Relaxed structures from a DFT study of these cases:
- a 2-atom Co cluster on bare β-Mo2N(001)
- a single Co adatom on bare β-Mo2N(001)
- a 3-atom Co cluster on bare β-Mo2N(001)
- a 4-atom Co cluster on bare β-Mo2N(001)
- a 5-atom Co cluster on bare β-Mo2N(001)
- a 6-atom Co cluster on bare β-Mo2N(001)

They can include metastable forms and reference structures, such as a clean host or a free molecule. Learned potentials proposed many of the starting structures, and made any amorphous part.

A slab (Co3Mo64N32, net moment 2 μB), relaxed in PBEsol with the first 48 atoms held:
99
Lattice="12.0144 0 0 0 12.0144 0 0 0 24.9" pbc="T T F"
Mo 3.004 0 2
Mo 9.011 0 2
Mo 0 3.004 2
Mo 6.007 3.004 2
Mo 3.004 6.007 2
Mo 9.011 6.007 2
Mo 0 9.011 2
Mo 6.007 9.011 2
N 4.505 1.502 2.11
N 10.513 1.502 2.11
N 1.502 4.505 2.11
N 7.509 4.505 2.11
N 4.505 7.509 2.11
N 10.513 7.509 2.11
N 1.502 10.513 2.11
N 7.509 10.513 2.11
Mo 0 0 2.221
Mo 6.007 0 2.221
Mo 3.004 3.004 2.221
Mo 9.011 3.004 2.221
Mo 0 6.007 2.221
Mo 6.007 6.007 2.221
Mo 3.004 9.011 2.221
Mo 9.011 9.011 2.221
Mo 1.502 1.502 3.975
Mo 7.509 1.502 3.975
Mo 4.505 4.505 3.975
Mo 10.513 4.505 3.975
Mo 1.502 7.509 3.975
Mo 7.509 7.509 3.975
Mo 4.505 10.513 3.975
Mo 10.513 10.513 3.975
N 3.004 0 4.085
N 9.011 0 4.085
N 0 3.004 4.085
N 6.007 3.004 4.085
N 3.004 6.007 4.085
N 9.011 6.007 4.085
N 0 9.011 4.085
N 6.007 9.011 4.085
Mo 4.505 1.502 4.196
Mo 10.513 1.502 4.196
Mo 1.502 4.505 4.196
Mo 7.509 4.505 4.196
Mo 4.505 7.509 4.196
Mo 10.513 7.509 4.196
Mo 1.502 10.513 4.196
Mo 7.509 10.513 4.196
N 7.495 1.503 6.049
N 10.505 4.502 6.049
N 1.502 7.497 6.05
N 7.507 7.507 6.048
N 4.502 10.505 6.049
Mo 0.034 0.033 6.116
Mo 6 0.015 6.143
N 1.514 1.514 6.054
Mo 3.006 3.007 6.138
N 4.502 4.504 6.051
Mo 0.016 6 6.143
Mo 5.997 5.997 6.138
N 10.517 10.518 6.092
Mo 3.028 0.014 6.247
Mo 0.014 3.028 6.247
Mo 8.998 2.998 6.151
Mo 8.961 5.967 6.239
Mo 2.998 8.999 6.151
Mo 5.966 8.961 6.239
Mo 9.018 9.019 6.212
Mo 8.985 0.007 6.295
Mo 5.981 3.004 6.256
Mo 3.004 5.982 6.256
Mo 0.007 8.988 6.294
Mo 4.501 1.488 7.939
Mo 1.487 4.502 7.939
Mo 7.495 4.484 7.935
Mo 4.485 7.496 7.936
Mo 1.577 1.577 8.023
Mo 10.524 1.588 8.021
Mo 4.492 4.492 8.02
Mo 10.509 4.517 8.021
Mo 7.399 7.398 8.018
Mo 10.449 7.405 8.025
Mo 7.402 10.447 8.027
Mo 1.588 10.525 8.02
Mo 4.517 10.51 8.021
Mo 7.511 1.515 8.055
Mo 1.513 7.512 8.055
Mo 10.792 10.792 8.107
N 5.954 0.025 8.286
N 0.171 0.17 8.293
N 3.039 3.039 8.332
N 8.992 3.055 8.288
N 5.944 5.944 8.326
N 0.024 5.955 8.286
N 8.821 8.822 8.276
N 3.055 8.992 8.288
Co 11.864 8.979 9.083
Co 8.977 11.863 9.078
Co 9.591 9.592 9.646

A slab (Co3Mo64N32, net moment 1.4 μB), relaxed in PBEsol with the first 48 atoms held:
99
Lattice="12.0144 0 0 0 12.0144 0 0 0 24.9" pbc="T T F"
Mo 3.004 0 2
Mo 9.011 0 2
Mo 0 3.004 2
Mo 6.007 3.004 2
Mo 3.004 6.007 2
Mo 9.011 6.007 2
Mo 0 9.011 2
Mo 6.007 9.011 2
N 4.505 1.502 2.11
N 10.513 1.502 2.11
N 1.502 4.505 2.11
N 7.509 4.505 2.11
N 4.505 7.509 2.11
N 10.513 7.509 2.11
N 1.502 10.513 2.11
N 7.509 10.513 2.11
Mo 0 0 2.221
Mo 6.007 0 2.221
Mo 3.004 3.004 2.221
Mo 9.011 3.004 2.221
Mo 0 6.007 2.221
Mo 6.007 6.007 2.221
Mo 3.004 9.011 2.221
Mo 9.011 9.011 2.221
Mo 1.502 1.502 3.975
Mo 7.509 1.502 3.975
Mo 4.505 4.505 3.975
Mo 10.513 4.505 3.975
Mo 1.502 7.509 3.975
Mo 7.509 7.509 3.975
Mo 4.505 10.513 3.975
Mo 10.513 10.513 3.975
N 3.004 0 4.085
N 9.011 0 4.085
N 0 3.004 4.085
N 6.007 3.004 4.085
N 3.004 6.007 4.085
N 9.011 6.007 4.085
N 0 9.011 4.085
N 6.007 9.011 4.085
Mo 4.505 1.502 4.196
Mo 10.513 1.502 4.196
Mo 1.502 4.505 4.196
Mo 7.509 4.505 4.196
Mo 4.505 7.509 4.196
Mo 10.513 7.509 4.196
Mo 1.502 10.513 4.196
Mo 7.509 10.513 4.196
N 1.529 1.478 6.035
N 10.534 10.487 6.036
N 7.538 1.496 6.105
Mo 2.996 3.006 6.15
N 4.483 4.524 6.051
N 10.52 4.475 6.11
Mo 5.955 6.059 6.127
N 1.501 7.486 6.051
N 7.49 7.532 6.051
Mo 3.018 8.996 6.137
Mo 9.006 9.02 6.149
N 4.527 10.513 6.051
Mo 0.077 11.938 6.074
Mo 6.062 0.001 6.179
Mo 5.964 3.044 6.226
Mo 9.032 2.984 6.232
Mo 8.969 6.049 6.226
Mo 12.013 5.95 6.181
Mo 0.038 9 6.23
Mo 3.017 11.98 6.233
Mo 0.057 3.016 6.289
Mo 3.012 6.042 6.256
Mo 5.974 9.004 6.257
Mo 8.992 11.96 6.29
Mo 4.487 1.503 7.934
Mo 7.384 4.63 7.901
Mo 4.489 7.525 7.943
Mo 10.514 7.53 7.933
Mo 1.539 10.475 7.928
Mo 10.723 1.286 8.023
Mo 1.565 1.543 8.036
Mo 1.5 4.519 8.03
Mo 4.502 4.494 8.027
Mo 1.486 7.541 8.02
Mo 7.523 7.511 8.027
Mo 10.473 10.449 8.036
Mo 4.476 10.529 8.021
Mo 7.5 10.518 8.028
Mo 7.241 1.624 8.106
Mo 10.38 4.784 8.112
N 0.136 11.879 8.221
N 3.039 3.017 8.304
N 8.756 3.253 8.287
N 0.02 6.102 8.337
N 5.927 6.088 8.318
N 3.017 8.998 8.323
N 8.998 8.976 8.302
N 5.914 11.995 8.335
Co 8.9 0.203 9.008
Co 11.805 3.123 8.973
Co 9.577 2.446 9.59

A slab (Co3Mo64N32, net moment 2.7 μB), relaxed in PBEsol with the first 48 atoms held:
99
Lattice="12.0144 0 0 0 12.0144 0 0 0 24.9" pbc="T T F"
Mo 3.004 0 2
Mo 9.011 0 2
Mo 0 3.004 2
Mo 6.007 3.004 2
Mo 3.004 6.007 2
Mo 9.011 6.007 2
Mo 0 9.011 2
Mo 6.007 9.011 2
N 4.505 1.502 2.11
N 10.513 1.502 2.11
N 1.502 4.505 2.11
N 7.509 4.505 2.11
N 4.505 7.509 2.11
N 10.513 7.509 2.11
N 1.502 10.513 2.11
N 7.509 10.513 2.11
Mo 0 0 2.221
Mo 6.007 0 2.221
Mo 3.004 3.004 2.221
Mo 9.011 3.004 2.221
Mo 0 6.007 2.221
Mo 6.007 6.007 2.221
Mo 3.004 9.011 2.221
Mo 9.011 9.011 2.221
Mo 1.502 1.502 3.975
Mo 7.509 1.502 3.975
Mo 4.505 4.505 3.975
Mo 10.513 4.505 3.975
Mo 1.502 7.509 3.975
Mo 7.509 7.509 3.975
Mo 4.505 10.513 3.975
Mo 10.513 10.513 3.975
N 3.004 0 4.085
N 9.011 0 4.085
N 0 3.004 4.085
N 6.007 3.004 4.085
N 3.004 6.007 4.085
N 9.011 6.007 4.085
N 0 9.011 4.085
N 6.007 9.011 4.085
Mo 4.505 1.502 4.196
Mo 10.513 1.502 4.196
Mo 1.502 4.505 4.196
Mo 7.509 4.505 4.196
Mo 4.505 7.509 4.196
Mo 10.513 7.509 4.196
Mo 1.502 10.513 4.196
Mo 7.509 10.513 4.196
N 1.51 1.509 6.042
N 7.502 1.501 6.046
N 4.515 4.5 6.044
N 7.512 7.508 6.04
N 10.505 10.527 6.049
Mo 11.957 0.057 6.107
Mo 9.006 3 6.134
N 10.507 4.497 6.053
Mo 6.034 5.962 6.111
Mo 11.999 5.986 6.128
N 1.509 7.513 6.078
Mo 9.011 9.029 6.149
N 4.499 10.501 6.078
Mo 6.001 12.001 6.144
Mo 3.016 3.011 6.151
Mo 11.991 2.987 6.245
Mo 8.99 5.978 6.237
Mo 6.069 9.048 6.242
Mo 3.056 0.034 6.254
Mo 8.988 0.012 6.254
Mo 6.021 2.986 6.254
Mo 3.006 5.973 6.269
Mo 2.998 8.998 6.281
Mo 12.001 9.032 6.263
Mo 4.505 1.518 7.943
Mo 10.5 1.507 7.933
Mo 7.52 4.498 7.934
Mo 7.542 10.527 7.939
Mo 1.477 10.66 7.926
Mo 1.483 1.523 8.01
Mo 7.516 1.504 8.013
Mo 10.444 4.44 8.023
Mo 1.502 4.462 8.016
Mo 4.482 4.491 8.044
Mo 7.585 7.472 8.008
Mo 10.479 7.502 8.009
Mo 10.512 10.486 8.041
Mo 1.267 7.284 8.083
Mo 4.729 7.577 8.132
Mo 4.641 10.563 8.106
N 6.049 0.055 8.321
N 11.953 0.088 8.28
N 3.011 2.958 8.299
N 8.976 2.966 8.329
N 11.863 5.844 8.297
N 6.095 5.943 8.26
N 8.977 9.027 8.292
Co 2.704 9.005 9.012
Co 3.037 6.222 9.091
Co 0.223 9.044 9.173
N 4.492 9.047 9.322

A slab (Co3Mo64N32, net moment 5.2 μB), relaxed in r2SCAN+rVV10 with the first 48 atoms held:
99
Lattice="12.0144 0 0 0 12.0144 0 0 0 24.9" pbc="T T F"
Mo 3.004 0 2
Mo 9.011 0 2
Mo 0 3.004 2
Mo 6.007 3.004 2
Mo 3.004 6.007 2
Mo 9.011 6.007 2
Mo 0 9.011 2
Mo 6.007 9.011 2
N 4.505 1.502 2.11
N 10.513 1.502 2.11
N 1.502 4.505 2.11
N 7.509 4.505 2.11
N 4.505 7.509 2.11
N 10.513 7.509 2.11
N 1.502 10.513 2.11
N 7.509 10.513 2.11
Mo 0 0 2.221
Mo 6.007 0 2.221
Mo 3.004 3.004 2.221
Mo 9.011 3.004 2.221
Mo 0 6.007 2.221
Mo 6.007 6.007 2.221
Mo 3.004 9.011 2.221
Mo 9.011 9.011 2.221
Mo 1.502 1.502 3.975
Mo 7.509 1.502 3.975
Mo 4.505 4.505 3.975
Mo 10.513 4.505 3.975
Mo 1.502 7.509 3.975
Mo 7.509 7.509 3.975
Mo 4.505 10.513 3.975
Mo 10.513 10.513 3.975
N 3.004 0 4.085
N 9.011 0 4.085
N 0 3.004 4.085
N 6.007 3.004 4.085
N 3.004 6.007 4.085
N 9.011 6.007 4.085
N 0 9.011 4.085
N 6.007 9.011 4.085
Mo 4.505 1.502 4.196
Mo 10.513 1.502 4.196
Mo 1.502 4.505 4.196
Mo 7.509 4.505 4.196
Mo 4.505 7.509 4.196
Mo 10.513 7.509 4.196
Mo 1.502 10.513 4.196
Mo 7.509 10.513 4.196
Mo 0.051 11.964 6.047
N 1.501 1.496 6.068
N 7.526 1.508 6.098
N 4.484 4.512 6.07
N 10.504 4.486 6.099
N 1.498 7.494 6.066
N 7.499 7.527 6.069
N 4.517 10.513 6.066
N 10.514 10.51 6.067
Mo 6.037 0.015 6.176
Mo 2.983 2.997 6.179
Mo 9.025 2.989 6.219
Mo 11.999 5.977 6.175
Mo 5.961 6.053 6.153
Mo 3.006 9.009 6.164
Mo 9.017 9.03 6.179
Mo 0.017 3.023 6.316
Mo 5.978 3.021 6.282
Mo 3.008 6.033 6.284
Mo 8.991 6.034 6.282
Mo 0.007 8.983 6.273
Mo 5.981 9.005 6.284
Mo 3.03 12.006 6.274
Mo 8.988 11.994 6.316
Mo 7.389 4.623 7.944
Mo 1.526 10.486 7.936
Mo 4.524 1.516 7.964
Mo 1.474 4.51 8.037
Mo 1.494 7.535 8.05
Mo 4.482 7.529 7.962
Mo 10.499 7.491 7.963
Mo 4.479 10.522 8.05
Mo 7.506 10.542 8.038
Mo 10.671 1.345 8.068
Mo 7.439 1.509 8.116
Mo 1.576 1.556 8.077
Mo 4.494 4.517 8.055
Mo 10.508 4.575 8.117
Mo 7.499 7.52 8.054
Mo 10.461 10.438 8.077
N 0.105 11.911 8.157
N 3.059 3.027 8.35
N 8.748 3.267 8.326
N 0.016 6.073 8.339
N 8.988 8.955 8.35
N 5.942 11.999 8.339
N 5.922 6.093 8.384
N 3.013 9.001 8.368
Co 9.015 0.044 9.459
Co 11.971 3.001 9.463
Co 9.549 2.466 9.781

A slab (Co3Mo64N32, net moment 4.7 μB), relaxed in RPBE with the first 48 atoms held:
99
Lattice="12.0144 0 0 0 12.0144 0 0 0 24.9" pbc="T T F"
Mo 3.004 0 2
Mo 9.011 0 2
Mo 0 3.004 2
Mo 6.007 3.004 2
Mo 3.004 6.007 2
Mo 9.011 6.007 2
Mo 0 9.011 2
Mo 6.007 9.011 2
N 4.505 1.502 2.11
N 10.513 1.502 2.11
N 1.502 4.505 2.11
N 7.509 4.505 2.11
N 4.505 7.509 2.11
N 10.513 7.509 2.11
N 1.502 10.513 2.11
N 7.509 10.513 2.11
Mo 0 0 2.221
Mo 6.007 0 2.221
Mo 3.004 3.004 2.221
Mo 9.011 3.004 2.221
Mo 0 6.007 2.221
Mo 6.007 6.007 2.221
Mo 3.004 9.011 2.221
Mo 9.011 9.011 2.221
Mo 1.502 1.502 3.975
Mo 7.509 1.502 3.975
Mo 4.505 4.505 3.975
Mo 10.513 4.505 3.975
Mo 1.502 7.509 3.975
Mo 7.509 7.509 3.975
Mo 4.505 10.513 3.975
Mo 10.513 10.513 3.975
N 3.004 0 4.085
N 9.011 0 4.085
N 0 3.004 4.085
N 6.007 3.004 4.085
N 3.004 6.007 4.085
N 9.011 6.007 4.085
N 0 9.011 4.085
N 6.007 9.011 4.085
Mo 4.505 1.502 4.196
Mo 10.513 1.502 4.196
Mo 1.502 4.505 4.196
Mo 7.509 4.505 4.196
Mo 4.505 7.509 4.196
Mo 10.513 7.509 4.196
Mo 1.502 10.513 4.196
Mo 7.509 10.513 4.196
N 1.503 1.506 6.116
N 4.491 4.516 6.119
N 1.497 7.5 6.116
N 7.498 7.524 6.118
N 4.514 10.517 6.116
N 10.508 10.512 6.116
N 7.52 1.513 6.154
Mo 2.991 3.004 6.245
N 10.501 4.495 6.153
Mo 5.967 6.048 6.227
Mo 3.008 9.006 6.228
Mo 9.011 9.024 6.245
Mo 0.043 11.972 6.169
Mo 6.031 0.012 6.253
Mo 0.02 3.031 6.338
Mo 5.987 3.021 6.341
Mo 9.039 2.975 6.307
Mo 3.006 6.027 6.334
Mo 8.994 6.028 6.341
Mo 12.003 5.983 6.253
Mo 0.012 8.992 6.329
Mo 5.987 9.009 6.334
Mo 3.022 12.002 6.329
Mo 8.983 11.994 6.34
Mo 7.41 4.605 8.046
Mo 1.526 10.49 8.043
Mo 1.517 1.545 8.149
Mo 4.518 1.518 8.058
Mo 1.464 4.483 8.13
Mo 4.494 4.521 8.127
Mo 1.5 7.523 8.123
Mo 4.486 7.528 8.061
Mo 7.494 7.521 8.127
Mo 10.497 7.496 8.058
Mo 4.491 10.515 8.123
Mo 7.529 10.55 8.131
Mo 10.472 10.495 8.149
Mo 7.461 1.445 8.206
Mo 10.645 1.374 8.22
Mo 10.572 4.551 8.205
N 0.097 11.918 8.35
N 3.043 3.014 8.448
N 8.784 3.231 8.428
N 9.001 8.971 8.447
N 0.022 6.076 8.47
N 5.932 6.083 8.5
N 3.012 9.003 8.475
N 5.939 11.993 8.47
Co 9.041 0.091 9.649
Co 11.918 2.972 9.661
Co 9.509 2.498 9.934

A slab (Co4Mo64N32, net moment 4.7 μB), relaxed in PBEsol with the first 48 atoms held:
100
Lattice="12.0144 0 0 0 12.0144 0 0 0 24.9" pbc="T T F"
Mo 3.004 0 2
Mo 9.011 0 2
Mo 0 3.004 2
Mo 6.007 3.004 2
Mo 3.004 6.007 2
Mo 9.011 6.007 2
Mo 0 9.011 2
Mo 6.007 9.011 2
N 4.505 1.502 2.11
N 10.513 1.502 2.11
N 1.502 4.505 2.11
N 7.509 4.505 2.11
N 4.505 7.509 2.11
N 10.513 7.509 2.11
N 1.502 10.513 2.11
N 7.509 10.513 2.11
Mo 0 0 2.221
Mo 6.007 0 2.221
Mo 3.004 3.004 2.221
Mo 9.011 3.004 2.221
Mo 0 6.007 2.221
Mo 6.007 6.007 2.221
Mo 3.004 9.011 2.221
Mo 9.011 9.011 2.221
Mo 1.502 1.502 3.975
Mo 7.509 1.502 3.975
Mo 4.505 4.505 3.975
Mo 10.513 4.505 3.975
Mo 1.502 7.509 3.975
Mo 7.509 7.509 3.975
Mo 4.505 10.513 3.975
Mo 10.513 10.513 3.975
N 3.004 0 4.085
N 9.011 0 4.085
N 0 3.004 4.085
N 6.007 3.004 4.085
N 3.004 6.007 4.085
N 9.011 6.007 4.085
N 0 9.011 4.085
N 6.007 9.011 4.085
Mo 4.505 1.502 4.196
Mo 10.513 1.502 4.196
Mo 1.502 4.505 4.196
Mo 7.509 4.505 4.196
Mo 4.505 7.509 4.196
Mo 10.513 7.509 4.196
Mo 1.502 10.513 4.196
Mo 7.509 10.513 4.196
Mo 5.984 0.023 6.147
N 1.51 1.492 6.053
N 7.501 1.512 6.053
Mo 3.027 2.981 6.147
N 4.515 4.497 6.053
N 10.517 4.501 6.06
Mo 0.046 5.961 6.13
N 1.506 7.505 6.059
N 7.505 7.514 6.059
Mo 8.965 9.057 6.129
N 4.496 10.521 6.053
N 10.508 10.517 6.059
Mo 9.016 3.011 6.161
Mo 8.931 5.927 6.246
Mo 6.014 6.012 6.162
Mo 2.997 9.006 6.161
Mo 0.08 9.091 6.245
Mo 12.01 12.007 6.161
Mo 3.023 0.019 6.26
Mo 8.998 0.024 6.254
Mo 0.013 2.98 6.254
Mo 5.988 2.985 6.26
Mo 3.028 5.994 6.254
Mo 5.983 9.024 6.254
Mo 10.513 7.509 7.767
Mo 1.545 4.462 7.946
Mo 7.466 10.556 7.945
Mo 1.504 1.513 8.027
Mo 4.505 1.502 7.954
Mo 7.507 1.49 8.027
Mo 10.512 1.502 7.958
Mo 4.494 4.503 8.027
Mo 7.53 4.527 8.039
Mo 4.505 7.509 7.958
Mo 1.48 10.491 8.039
Mo 4.517 10.515 8.027
Mo 10.493 4.465 8.071
Mo 1.542 7.529 8.071
Mo 7.468 7.489 8.071
Mo 10.533 10.553 8.071
N 5.975 0.032 8.326
N 0.014 0.053 8.303
N 3.036 2.972 8.326
N 8.998 2.951 8.303
N 0.125 5.883 8.292
N 5.955 5.994 8.303
N 3.056 9.024 8.303
N 8.886 9.135 8.291
Co 9.11 6.107 9.299
Co 11.914 8.911 9.3
Co 11.354 6.666 9.829
Co 9.669 8.351 9.829

A slab (Co4Mo64N32, net moment 4.9 μB), relaxed in PBEsol with the first 48 atoms held:
100
Lattice="12.0144 0 0 0 12.0144 0 0 0 24.9" pbc="T T F"
Mo 3.004 0 2
Mo 9.011 0 2
Mo 0 3.004 2
Mo 6.007 3.004 2
Mo 3.004 6.007 2
Mo 9.011 6.007 2
Mo 0 9.011 2
Mo 6.007 9.011 2
N 4.505 1.502 2.11
N 10.513 1.502 2.11
N 1.502 4.505 2.11
N 7.509 4.505 2.11
N 4.505 7.509 2.11
N 10.513 7.509 2.11
N 1.502 10.513 2.11
N 7.509 10.513 2.11
Mo 0 0 2.221
Mo 6.007 0 2.221
Mo 3.004 3.004 2.221
Mo 9.011 3.004 2.221
Mo 0 6.007 2.221
Mo 6.007 6.007 2.221
Mo 3.004 9.011 2.221
Mo 9.011 9.011 2.221
Mo 1.502 1.502 3.975
Mo 7.509 1.502 3.975
Mo 4.505 4.505 3.975
Mo 10.513 4.505 3.975
Mo 1.502 7.509 3.975
Mo 7.509 7.509 3.975
Mo 4.505 10.513 3.975
Mo 10.513 10.513 3.975
N 3.004 0 4.085
N 9.011 0 4.085
N 0 3.004 4.085
N 6.007 3.004 4.085
N 3.004 6.007 4.085
N 9.011 6.007 4.085
N 0 9.011 4.085
N 6.007 9.011 4.085
Mo 4.505 1.502 4.196
Mo 10.513 1.502 4.196
Mo 1.502 4.505 4.196
Mo 7.509 4.505 4.196
Mo 4.505 7.509 4.196
Mo 10.513 7.509 4.196
Mo 1.502 10.513 4.196
Mo 7.509 10.513 4.196
N 1.506 1.501 6.056
N 7.513 1.505 6.072
Mo 9.027 2.977 6.138
N 4.508 4.509 6.072
N 10.514 4.505 6.058
Mo 5.981 6.023 6.14
N 1.493 7.517 6.057
N 7.509 7.51 6.058
N 4.505 10.517 6.056
N 10.52 10.504 6.057
Mo 6.01 0.005 6.161
Mo 3.008 3.006 6.161
Mo 12.008 6.007 6.166
Mo 9.071 6.068 6.231
Mo 2.986 9.023 6.152
Mo 9.011 9.004 6.166
Mo 0.012 11.996 6.152
Mo 0.004 3.007 6.259
Mo 5.967 2.963 6.289
Mo 2.982 6.026 6.258
Mo 0 9.011 6.275
Mo 6.01 9.014 6.259
Mo 2.97 11.981 6.251
Mo 9.03 11.993 6.257
Mo 7.579 4.573 7.845
Mo 10.552 1.469 7.949
Mo 1.491 4.516 7.948
Mo 4.472 7.55 7.949
Mo 7.52 10.501 7.947
Mo 1.476 1.5 8.028
Mo 4.492 1.489 8.028
Mo 10.527 4.533 8.04
Mo 1.51 7.505 8.032
Mo 7.535 7.522 8.04
Mo 10.518 7.515 7.955
Mo 1.508 10.519 7.95
Mo 4.505 10.487 8.028
Mo 10.508 10.522 8.032
Mo 7.496 1.4 8.085
Mo 4.406 4.493 8.085
N 9.146 2.918 8.3
N 2.923 2.992 8.303
N 0.009 6.03 8.327
N 5.92 6.144 8.302
N 2.97 9.031 8.325
N 9.033 9.019 8.327
N 5.995 11.934 8.303
N 0.02 11.981 8.325
Co 5.968 2.963 9.199
Co 8.194 3.419 9.827
Co 6.427 5.19 9.826
Co 6.514 3.51 11.288

A slab (Co4Mo64N32, net moment 4.4 μB), relaxed in PBEsol with the first 48 atoms held:
100
Lattice="12.0144 0 0 0 12.0144 0 0 0 24.9" pbc="T T F"
Mo 3.004 0 2
Mo 9.011 0 2
Mo 0 3.004 2
Mo 6.007 3.004 2
Mo 3.004 6.007 2
Mo 9.011 6.007 2
Mo 0 9.011 2
Mo 6.007 9.011 2
N 4.505 1.502 2.11
N 10.513 1.502 2.11
N 1.502 4.505 2.11
N 7.509 4.505 2.11
N 4.505 7.509 2.11
N 10.513 7.509 2.11
N 1.502 10.513 2.11
N 7.509 10.513 2.11
Mo 0 0 2.221
Mo 6.007 0 2.221
Mo 3.004 3.004 2.221
Mo 9.011 3.004 2.221
Mo 0 6.007 2.221
Mo 6.007 6.007 2.221
Mo 3.004 9.011 2.221
Mo 9.011 9.011 2.221
Mo 1.502 1.502 3.975
Mo 7.509 1.502 3.975
Mo 4.505 4.505 3.975
Mo 10.513 4.505 3.975
Mo 1.502 7.509 3.975
Mo 7.509 7.509 3.975
Mo 4.505 10.513 3.975
Mo 10.513 10.513 3.975
N 3.004 0 4.085
N 9.011 0 4.085
N 0 3.004 4.085
N 6.007 3.004 4.085
N 3.004 6.007 4.085
N 9.011 6.007 4.085
N 0 9.011 4.085
N 6.007 9.011 4.085
Mo 4.505 1.502 4.196
Mo 10.513 1.502 4.196
Mo 1.502 4.505 4.196
Mo 7.509 4.505 4.196
Mo 4.505 7.509 4.196
Mo 10.513 7.509 4.196
Mo 1.502 10.513 4.196
Mo 7.509 10.513 4.196
N 1.495 1.516 6.049
N 7.522 1.49 6.048
N 10.527 4.494 6.05
N 10.499 10.522 6.047
Mo 11.995 0.019 6.134
Mo 9.055 2.96 6.132
N 4.514 4.509 6.078
N 1.486 7.523 6.055
N 7.506 7.5 6.078
Mo 2.928 9.085 6.13
N 4.494 10.527 6.057
Mo 2.997 0.04 6.249
Mo 3.014 3.015 6.164
Mo 0.004 6.013 6.157
Mo 6.037 5.976 6.209
Mo 9.004 8.999 6.161
Mo 6.001 12.012 6.155
Mo 9.029 0.009 6.256
Mo 6.021 2.962 6.25
Mo 12.008 2.986 6.258
Mo 2.921 5.923 6.261
Mo 9.053 5.999 6.252
Mo 11.972 9.02 6.25
Mo 6.094 9.094 6.251
Mo 4.416 7.615 7.686
Mo 10.526 1.488 7.942
Mo 7.618 4.399 7.933
Mo 1.449 10.566 7.936
Mo 1.508 1.488 8.021
Mo 4.515 1.506 7.956
Mo 7.517 1.494 8.021
Mo 1.542 4.53 8.042
Mo 10.519 4.499 8.022
Mo 10.504 7.503 7.957
Mo 7.483 10.47 8.037
Mo 10.521 10.51 8.02
Mo 4.531 4.44 8.088
Mo 1.445 7.502 8.063
Mo 7.55 7.485 8.087
Mo 4.508 10.557 8.062
N 6.019 0.042 8.296
N 11.985 0.028 8.322
N 2.996 2.945 8.306
N 9.084 2.93 8.334
N 11.968 5.994 8.301
N 9.062 9.014 8.3
N 2.842 9.167 8.347
N 6.26 5.744 8.383
Co 3.128 6.111 9.211
Co 5.896 8.888 9.253
Co 5.354 6.648 9.694
Co 3.666 8.329 9.826

A slab (Co4Mo64N32, net moment 4.5 μB), relaxed in PBEsol with the first 48 atoms held:
100
Lattice="12.0144 0 0 0 12.0144 0 0 0 24.9" pbc="T T F"
Mo 3.004 0 2
Mo 9.011 0 2
Mo 0 3.004 2
Mo 6.007 3.004 2
Mo 3.004 6.007 2
Mo 9.011 6.007 2
Mo 0 9.011 2
Mo 6.007 9.011 2
N 4.505 1.502 2.11
N 10.513 1.502 2.11
N 1.502 4.505 2.11
N 7.509 4.505 2.11
N 4.505 7.509 2.11
N 10.513 7.509 2.11
N 1.502 10.513 2.11
N 7.509 10.513 2.11
Mo 0 0 2.221
Mo 6.007 0 2.221
Mo 3.004 3.004 2.221
Mo 9.011 3.004 2.221
Mo 0 6.007 2.221
Mo 6.007 6.007 2.221
Mo 3.004 9.011 2.221
Mo 9.011 9.011 2.221
Mo 1.502 1.502 3.975
Mo 7.509 1.502 3.975
Mo 4.505 4.505 3.975
Mo 10.513 4.505 3.975
Mo 1.502 7.509 3.975
Mo 7.509 7.509 3.975
Mo 4.505 10.513 3.975
Mo 10.513 10.513 3.975
N 3.004 0 4.085
N 9.011 0 4.085
N 0 3.004 4.085
N 6.007 3.004 4.085
N 3.004 6.007 4.085
N 9.011 6.007 4.085
N 0 9.011 4.085
N 6.007 9.011 4.085
Mo 4.505 1.502 4.196
Mo 10.513 1.502 4.196
Mo 1.502 4.505 4.196
Mo 7.509 4.505 4.196
Mo 4.505 7.509 4.196
Mo 10.513 7.509 4.196
Mo 1.502 10.513 4.196
Mo 7.509 10.513 4.196
N 1.513 1.489 6.048
N 7.498 1.515 6.047
N 4.519 4.495 6.048
N 4.492 10.524 6.048
Mo 5.974 0.033 6.131
Mo 3.037 2.97 6.131
N 10.524 4.5 6.069
N 1.507 7.498 6.069
N 7.503 7.52 6.068
N 10.501 10.518 6.068
Mo 9.004 0.044 6.25
Mo 9.02 3.008 6.159
Mo 0.049 5.958 6.185
Mo 3.048 6 6.25
Mo 6.012 6.016 6.159
Mo 2.999 9.002 6.159
Mo 5.963 9.018 6.25
Mo 8.962 9.06 6.184
Mo 12.006 12.01 6.159
Mo 3.015 0.011 6.256
Mo 0.007 2.959 6.25
Mo 5.996 2.993 6.256
Mo 8.922 5.918 6.252
Mo 0.089 9.1 6.252
Mo 10.512 7.509 7.644
Mo 4.506 1.502 7.94
Mo 1.589 4.418 7.938
Mo 7.422 10.6 7.938
Mo 1.504 1.502 8.02
Mo 7.507 1.501 8.02
Mo 10.513 1.502 7.959
Mo 4.505 4.504 8.02
Mo 7.544 4.54 8.041
Mo 4.505 7.509 7.959
Mo 1.467 10.478 8.042
Mo 4.506 10.515 8.02
Mo 10.528 4.458 8.076
Mo 1.549 7.494 8.076
Mo 7.462 7.524 8.076
Mo 10.497 10.559 8.076
N 0.008 0.048 8.299
N 5.953 0.054 8.33
N 3.058 2.949 8.33
N 9.003 2.956 8.299
N 5.96 5.999 8.299
N 3.051 9.019 8.299
N 0.226 5.781 8.389
N 8.785 9.237 8.389
Co 9.13 6.126 9.225
Co 11.896 8.892 9.225
Co 11.354 6.668 9.753
Co 9.672 8.35 9.753
